Relaxed structures from a DFT study of the (31-43) twin boundary in hcp Zr

They can include metastable forms and reference structures, such as a clean host or a free molecule. Learned potentials proposed many of the starting structures, and made any amorphous part.

One form of the boundary (Zr72), relaxed in r2SCAN:
72
Lattice="6.0905 0 0 1.768 10.8726 0 0 0 25.7007" pbc="T T T"
Zr 7.382 8.507 0.403
Zr 3.517 10.772 0.513
Zr 4.831 0.671 0.962
Zr 0.867 3.058 1.032
Zr 6.083 6.012 1.79
Zr 3.872 3.755 1.859
Zr 3.016 6.755 2.253
Zr 5.18 9.081 2.673
Zr 2.737 1.209 3.168
Zr 2.142 9.864 3.265
Zr 5.821 1.996 3.744
Zr 1.41 4.432 4.182
Zr 4.476 5.428 4.393
Zr 7.081 7.297 4.577
Zr 4.529 0.003 5.685
Zr 3.462 2.947 5.654
Zr 4.107 8.381 5.711
Zr 1.517 0.542 5.856
Zr 5.446 5.978 7.007
Zr 6.269 2.945 7.152
Zr 2.368 5.439 7.178
Zr 7.391 8.383 7.209
Zr 3.152 1.861 8.286
Zr 2.315 10.865 8.47
Zr 5.339 9.869 8.681
Zr 3.659 7.432 9.119
Zr 4.303 4.428 9.598
Zr 6.667 6.645 9.695
Zr 1.251 3.644 10.19
Zr 5.178 1.318 10.61
Zr 1.711 9.191 11.004
Zr 2.154 0.576 11.073
Zr 4.797 8.494 11.831
Zr 2.67 6.108 11.901
Zr 5.678 5.335 12.35
Zr 3.453 3.071 12.46
Zr 0.476 2.366 13.253
Zr 4.342 0.101 13.363
Zr 3.027 10.201 13.812
Zr 6.991 7.815 13.882
Zr 1.775 4.86 14.64
Zr 3.986 7.118 14.71
Zr 4.842 4.118 15.104
Zr 2.678 1.792 15.523
Zr 5.121 9.664 16.019
Zr 5.717 1.008 16.115
Zr 2.038 8.877 16.594
Zr 6.449 6.44 17.033
Zr 3.382 5.444 17.243
Zr 0.778 3.575 17.427
Zr 4.397 7.925 18.504
Zr 3.33 10.869 18.535
Zr 3.751 2.491 18.561
Zr 6.342 10.331 18.706
Zr 2.412 4.895 19.857
Zr 5.491 5.433 20.029
Zr 1.59 7.927 20.002
Zr 0.467 2.489 20.059
Zr 4.707 9.012 21.136
Zr 5.544 0.008 21.321
Zr 2.519 1.004 21.531
Zr 4.199 3.441 21.97
Zr 3.555 6.445 22.449
Zr 1.192 4.227 22.545
Zr 6.608 7.228 23.041
Zr 2.681 9.554 23.46
Zr 6.148 1.681 23.854
Zr 5.705 10.296 23.924
Zr 3.062 2.379 24.681
Zr 5.188 4.765 24.751
Zr 2.18 5.537 25.2
Zr 4.405 7.802 25.311

One form of the boundary (Zr72), relaxed in r2SCAN:
72
Lattice="6.0905 0 0 1.768 10.8726 0 0 0 25.8528" pbc="T T T"
Zr 2.416 9.356 0.131
Zr 5.424 10.067 0.62
Zr 5.966 1.461 0.678
Zr 2.891 2.135 1.299
Zr 4.939 4.559 1.631
Zr 1.915 5.303 1.978
Zr 4.17 7.622 2.098
Zr 7.15 8.242 2.758
Zr 3.318 10.58 3.107
Zr 4.588 0.516 3.315
Zr 0.706 2.846 3.404
Zr 5.834 5.671 4.443
Zr 3.627 3.527 4.494
Zr 2.742 6.604 4.56
Zr 5.207 8.845 5.156
Zr 2.811 0.893 5.834
Zr 5.865 1.582 5.833
Zr 2.236 9.496 6.02
Zr 1.352 4.06 6.876
Zr 3.695 6.329 7.062
Zr 6.749 7.019 7.063
Zr 4.323 3.409 7.741
Zr 1.858 1.167 8.336
Zr 4.511 8.963 8.402
Zr 4.95 0.235 8.454
Zr 1.59 8.282 9.493
Zr 5.472 5.952 9.581
Zr 2.434 5.143 9.79
Zr 6.266 2.806 10.138
Zr 3.286 2.186 10.798
Zr 2.799 10.739 10.918
Zr 5.823 9.995 11.266
Zr 3.775 7.572 11.597
Zr 6.85 6.898 12.218
Zr 4.54 4.63 12.277
Zr 1.532 3.92 12.765
Zr 5.442 1.516 13.057
Zr 2.434 0.806 13.546
Zr 1.893 9.411 13.605
Zr 4.967 8.737 14.226
Zr 2.919 6.314 14.557
Zr 5.943 5.57 14.905
Zr 3.688 3.251 15.025
Zr 0.708 2.631 15.685
Zr 4.54 0.293 16.033
Zr 3.271 10.357 16.242
Zr 7.153 8.026 16.33
Zr 2.024 5.201 17.369
Zr 4.232 7.346 17.421
Zr 5.117 4.269 17.487
Zr 2.651 2.027 18.082
Zr 1.994 9.29 18.76
Zr 5.047 9.98 18.761
Zr 5.623 1.377 18.947
Zr 6.507 6.813 19.803
Zr 1.11 3.854 19.989
Zr 4.163 4.543 19.989
Zr 3.535 7.464 20.667
Zr 3.348 1.909 21.329
Zr 6.001 9.705 21.263
Zr 2.908 10.638 21.38
Zr 6.269 2.59 22.419
Zr 2.387 4.92 22.508
Zr 5.424 5.729 22.716
Zr 1.592 8.067 23.065
Zr 4.572 8.687 23.725
Zr 5.059 0.134 23.845
Zr 2.035 0.877 24.192
Zr 4.083 3.301 24.524
Zr 1.009 3.975 25.145
Zr 3.318 6.242 25.203
Zr 6.326 6.953 25.692

One form of the boundary (Zr72), relaxed in r2SCAN:
72
Lattice="6.0905 0 0 1.768 10.8726 0 0 0 25.75" pbc="T T T"
Zr 5.897 1.325 0.291
Zr 5.397 9.943 0.351
Zr 2.856 2.05 0.906
Zr 4.894 4.425 1.228
Zr 1.882 5.208 1.687
Zr 4.144 7.472 1.773
Zr 7.161 8.147 2.58
Zr 3.244 10.513 2.674
Zr 4.571 0.399 3.01
Zr 0.627 2.725 3.015
Zr 3.555 3.337 4.002
Zr 5.808 5.53 4.027
Zr 2.754 6.414 4.388
Zr 4.972 8.834 4.741
Zr 2.635 0.799 5.383
Zr 5.728 1.65 5.557
Zr 2.034 9.493 5.621
Zr 1.395 4.168 6.43
Zr 6.506 7.024 6.513
Zr 4.395 3.86 7.141
Zr 3.415 6.795 7.134
Zr 2.093 1.597 7.973
Zr 4.51 9.322 7.993
Zr 5.107 0.37 8.139
Zr 1.525 8.456 9.05
Zr 5.577 6.054 9.18
Zr 2.5 5.099 9.441
Zr 6.22 2.939 9.679
Zr 1.088 0.02 10.494
Zr 3.28 2.309 10.548
Zr 5.87 10.159 10.93
Zr 3.796 7.717 11.007
Zr 6.865 7.04 11.841
Zr 4.572 4.797 11.906
Zr 1.517 4.048 12.387
Zr 5.514 1.668 12.696
Zr 2.461 0.93 13.226
Zr 1.961 9.547 13.166
Zr 5.002 8.822 13.781
Zr 2.965 6.447 14.103
Zr 3.714 3.401 14.648
Zr 5.976 5.665 14.562
Zr 4.614 0.36 15.549
Zr 0.697 2.725 15.455
Zr 7.232 8.148 15.89
Zr 3.288 10.474 15.885
Zr 2.05 5.343 16.902
Zr 4.303 7.535 16.877
Zr 5.105 4.458 17.263
Zr 2.887 2.039 17.616
Zr 5.223 10.073 18.258
Zr 2.13 9.222 18.432
Zr 5.825 1.38 18.496
Zr 6.464 6.704 19.305
Zr 1.353 3.848 19.388
Zr 4.444 4.077 20.009
Zr 3.464 7.013 20.016
Zr 5.765 9.275 20.848
Zr 3.348 1.551 20.868
Zr 2.751 10.503 21.014
Zr 6.333 2.417 21.925
Zr 2.281 4.818 22.055
Zr 5.358 5.773 22.316
Zr 1.638 7.934 22.554
Zr 4.578 8.564 23.423
Zr 6.77 10.852 23.369
Zr 1.989 0.714 23.805
Zr 4.063 3.156 23.882
Zr 0.993 3.833 24.716
Zr 3.287 6.075 24.781
Zr 6.342 6.825 25.262
Zr 2.345 9.205 25.571

The cleaved cell (Zr72, net moment 2.7 μB), relaxed in r2SCAN:
72
Lattice="6.0905 0 0 1.768 10.8726 0 0 0 38.7007" pbc="T T F"
Zr 6.401 7.509 6.994
Zr 3.281 6.527 7.334
Zr 1.004 4.45 7.395
Zr 3.998 3.658 8.025
Zr 1.927 1.283 8.177
Zr 4.876 0.542 8.642
Zr 4.623 9.025 8.786
Zr 1.549 8.556 9.449
Zr 5.468 6.062 9.489
Zr 2.404 5.434 10.028
Zr 6.38 3.071 10.072
Zr 3.333 2.37 10.745
Zr 1.053 0.135 10.878
Zr 5.86 10.204 11.455
Zr 3.706 7.871 11.641
Zr 6.75 7.155 12.213
Zr 4.567 4.834 12.319
Zr 1.52 4.108 12.862
Zr 5.432 1.777 13.051
Zr 2.393 1.074 13.604
Zr 1.986 9.613 13.704
Zr 5.036 8.903 14.323
Zr 2.849 6.565 14.45
Zr 5.898 5.836 15.023
Zr 3.695 3.53 15.14
Zr 0.662 2.816 15.74
Zr 4.566 0.488 15.865
Zr 3.288 10.632 16.433
Zr 7.199 8.298 16.571
Zr 4.159 7.584 17.16
Zr 1.966 5.264 17.3
Zr 5.014 4.539 17.86
Zr 2.835 2.205 17.996
Zr 5.884 1.492 18.579
Zr 5.463 10.04 18.693
Zr 2.421 9.32 19.278
Zr 6.325 6.993 19.422
Zr 3.283 6.273 20.008
Zr 1.093 3.949 20.121
Zr 4.143 3.235 20.704
Zr 1.964 0.902 20.841
Zr 5.012 0.176 21.401
Zr 4.587 8.729 21.54
Zr 1.547 8.015 22.13
Zr 5.458 5.682 22.268
Zr 2.412 4.952 22.836
Zr 6.316 2.625 22.961
Zr 3.283 1.911 23.561
Zr 2.848 10.477 23.678
Zr 5.896 9.748 24.251
Zr 3.71 7.41 24.378
Zr 6.76 6.701 24.997
Zr 4.585 4.366 25.097
Zr 1.545 3.664 25.65
Zr 5.458 1.333 25.839
Zr 2.41 0.607 26.381
Zr 1.996 9.159 26.488
Zr 5.039 8.442 27.06
Zr 2.885 6.11 27.246
Zr 5.925 5.306 27.822
Zr 3.645 3.071 27.956
Zr 0.597 2.37 28.628
Zr 4.574 0.006 28.673
Zr 3.278 10.251 29.212
Zr 7.196 7.757 29.252
Zr 4.122 7.289 29.915
Zr 2.102 4.899 30.059
Zr 5.051 4.157 30.523
Zr 2.98 1.783 30.676
Zr 5.974 0.991 31.306
Zr 5.465 9.786 31.366
Zr 2.345 8.805 31.707

The cleaved cell (Zr72, net moment 2.7 μB), relaxed in r2SCAN:
72
Lattice="6.0905 0 0 1.768 10.8726 0 0 0 38.7007" pbc="T T F"
Zr 4.506 3.368 6.993
Zr 1.535 4.349 7.334
Zr 3.812 6.427 7.395
Zr 6.908 7.219 8.024
Zr 2.89 9.593 8.177
Zr 6.031 10.335 8.641
Zr 6.284 1.852 8.786
Zr 3.267 2.321 9.449
Zr 5.439 4.814 9.489
Zr 2.412 5.443 10.027
Zr 4.527 7.805 10.072
Zr 1.483 8.507 10.745
Zr 3.764 10.741 10.878
Zr 5.047 0.674 11.454
Zr 1.11 3.006 11.641
Zr 4.158 3.723 12.213
Zr 6.339 6.043 12.319
Zr 3.296 6.769 12.862
Zr 5.475 9.1 13.05
Zr 2.423 9.803 13.604
Zr 2.83 1.264 13.704
Zr 5.871 1.974 14.323
Zr 1.967 4.312 14.45
Zr 5.009 5.041 15.023
Zr 7.212 7.347 15.14
Zr 4.154 8.061 15.739
Zr 6.341 10.389 15.865
Zr 1.529 0.245 16.433
Zr 3.708 2.579 16.571
Zr 0.657 3.293 17.16
Zr 2.851 5.613 17.3
Zr 5.893 6.338 17.86
Zr 1.982 8.672 17.996
Zr 5.023 9.385 18.579
Zr 5.444 0.837 18.693
Zr 2.396 1.557 19.278
Zr 4.582 3.884 19.422
Zr 1.533 4.604 20.008
Zr 3.723 6.928 20.122
Zr 6.764 7.642 20.704
Zr 2.852 9.975 20.841
Zr 5.895 10.701 21.401
Zr 6.32 2.148 21.541
Zr 3.27 2.862 22.13
Zr 5.449 5.195 22.268
Zr 2.404 5.925 22.836
Zr 4.591 8.252 22.961
Zr 1.534 8.966 23.561
Zr 1.968 0.4 23.678
Zr 5.011 1.129 24.251
Zr 1.107 3.467 24.378
Zr 4.147 4.176 24.997
Zr 6.322 6.511 25.097
Zr 3.271 7.213 25.65
Zr 5.45 9.544 25.839
Zr 2.406 10.27 26.381
Zr 2.82 1.718 26.488
Zr 5.867 2.435 27.06
Zr 1.931 4.767 27.246
Zr 4.982 5.572 27.823
Zr 7.263 7.806 27.956
Zr 4.219 8.508 28.628
Zr 6.333 10.871 28.673
Zr 1.539 0.627 29.212
Zr 3.711 3.12 29.252
Zr 0.694 3.589 29.915
Zr 2.715 5.979 30.059
Zr 5.856 6.72 30.524
Zr 1.838 9.094 30.676
Zr 4.934 9.887 31.306
Zr 5.443 1.092 31.367
Zr 2.472 2.073 31.707

The cleaved cell (Zr72, net moment 4.9 μB), relaxed in r2SCAN under constraints:
72
Lattice="6.0905 0 0 1.768 10.8726 0 0 0 38.7007" pbc="T T F"
Zr 1.483 7.831 7.068
Zr 5.137 5.89 7.164
Zr 2.052 5.005 7.674
Zr 5.955 2.705 7.781
Zr 2.934 1.951 8.353
Zr 2.465 10.445 8.457
Zr 5.635 9.765 8.865
Zr 3.537 7.395 9.192
Zr 4.384 4.403 9.744
Zr 6.578 6.751 9.74
Zr 1.316 3.673 10.363
Zr 5.237 1.366 10.48
Zr 2.208 0.567 11.012
Zr 1.688 9.256 11.192
Zr 4.767 8.498 11.842
Zr 2.654 6.142 11.994
Zr 5.663 5.36 12.463
Zr 3.462 3.034 12.589
Zr 0.476 2.366 13.321
Zr 4.342 0.101 13.432
Zr 3.027 10.201 13.881
Zr 6.991 7.815 13.951
Zr 1.775 4.86 14.708
Zr 3.986 7.118 14.778
Zr 4.842 4.118 15.172
Zr 2.678 1.792 15.592
Zr 5.121 9.664 16.087
Zr 5.717 1.008 16.183
Zr 2.038 8.877 16.663
Zr 6.449 6.44 17.101
Zr 3.382 5.444 17.311
Zr 0.778 3.575 17.496
Zr 3.751 2.491 18.63
Zr 4.397 7.925 18.573
Zr 3.33 10.869 18.604
Zr 6.342 10.331 18.775
Zr 2.412 4.895 19.926
Zr 0.467 2.489 20.128
Zr 5.491 5.433 20.097
Zr 1.59 7.927 20.071
Zr 4.707 9.012 21.205
Zr 5.544 0.008 21.389
Zr 2.519 1.004 21.6
Zr 4.199 3.441 22.038
Zr 3.555 6.445 22.517
Zr 1.192 4.227 22.613
Zr 6.608 7.228 23.109
Zr 2.681 9.554 23.528
Zr 6.148 1.681 23.923
Zr 5.705 10.296 23.992
Zr 3.062 2.379 24.75
Zr 5.188 4.765 24.82
Zr 2.18 5.537 25.269
Zr 4.405 7.802 25.379
Zr 7.392 8.471 26.112
Zr 3.501 10.796 26.238
Zr 4.815 0.705 26.706
Zr 0.838 3.061 26.858
Zr 3.849 3.819 27.509
Zr 6.137 6.004 27.689
Zr 3.076 6.803 28.22
Zr 5.245 9.11 28.338
Zr 2.649 1.314 28.961
Zr 2.222 9.839 28.957
Zr 5.698 1.958 29.509
Zr 1.706 4.328 29.835
Zr 4.627 5.008 30.244
Zr 6.863 7.387 30.348
Zr 3.793 8.141 30.92
Zr 5.981 10.441 31.026
Zr 1.208 0.454 31.536
Zr 3.644 2.395 31.632

The cleaved cell (Zr72, net moment 4.7 μB), relaxed in r2SCAN under constraints:
72
Lattice="6.0905 0 0 1.768 10.8726 0 0 0 38.7007" pbc="T T F"
Zr 3.212 1.73 7.064
Zr 2.533 10.693 7.147
Zr 5.543 9.776 7.653
Zr 3.363 7.52 7.789
Zr 4.179 4.356 8.418
Zr 6.422 6.75 8.359
Zr 1.267 3.654 8.856
Zr 5.262 1.301 9.218
Zr 2.221 0.624 9.707
Zr 1.769 9.196 9.743
Zr 4.797 8.473 10.408
Zr 2.667 6.139 10.459
Zr 5.698 5.325 10.973
Zr 3.435 3.104 11.146
Zr 0.476 2.366 11.907
Zr 4.342 0.101 12.018
Zr 6.991 7.815 12.537
Zr 3.027 10.201 12.467
Zr 1.775 4.86 13.294
Zr 3.986 7.118 13.364
Zr 4.842 4.118 13.758
Zr 2.678 1.792 14.177
Zr 5.121 9.664 14.673
Zr 5.717 1.008 14.769
Zr 2.038 8.877 15.248
Zr 6.449 6.44 15.687
Zr 3.382 5.444 15.897
Zr 0.778 3.575 16.082
Zr 3.751 2.491 17.216
Zr 4.397 7.925 17.159
Zr 3.33 10.869 17.189
Zr 6.342 10.331 17.361
Zr 2.412 4.895 18.512
Zr 0.467 2.489 18.714
Zr 5.491 5.433 18.683
Zr 1.59 7.927 18.657
Zr 4.707 9.012 19.791
Zr 5.544 0.008 19.975
Zr 2.519 1.004 20.185
Zr 4.199 3.441 20.624
Zr 3.555 6.445 21.103
Zr 1.192 4.227 21.199
Zr 6.608 7.228 21.695
Zr 2.681 9.554 22.114
Zr 6.148 1.681 22.508
Zr 5.705 10.296 22.578
Zr 3.062 2.379 23.336
Zr 5.188 4.765 23.406
Zr 2.18 5.537 23.855
Zr 4.405 7.802 23.965
Zr 7.407 8.49 24.719
Zr 3.521 10.817 24.834
Zr 4.809 0.696 25.319
Zr 0.838 3.026 25.476
Zr 3.88 3.739 26.093
Zr 6.109 6.025 26.199
Zr 3.078 6.782 26.69
Zr 5.214 9.136 26.904
Zr 2.138 9.899 27.516
Zr 2.63 1.241 27.68
Zr 5.654 2.013 28.263
Zr 1.75 4.321 28.359
Zr 4.816 5.049 28.936
Zr 7.024 7.395 28.958
Zr 3.973 8.032 29.53
Zr 6.067 10.404 29.84
Zr 1.136 0.22 30.245
Zr 3.357 2.607 30.373
Zr 6.39 3.366 30.945
Zr 2.491 5.632 31.043
Zr 5.596 6.521 31.528
Zr 1.916 8.472 31.637
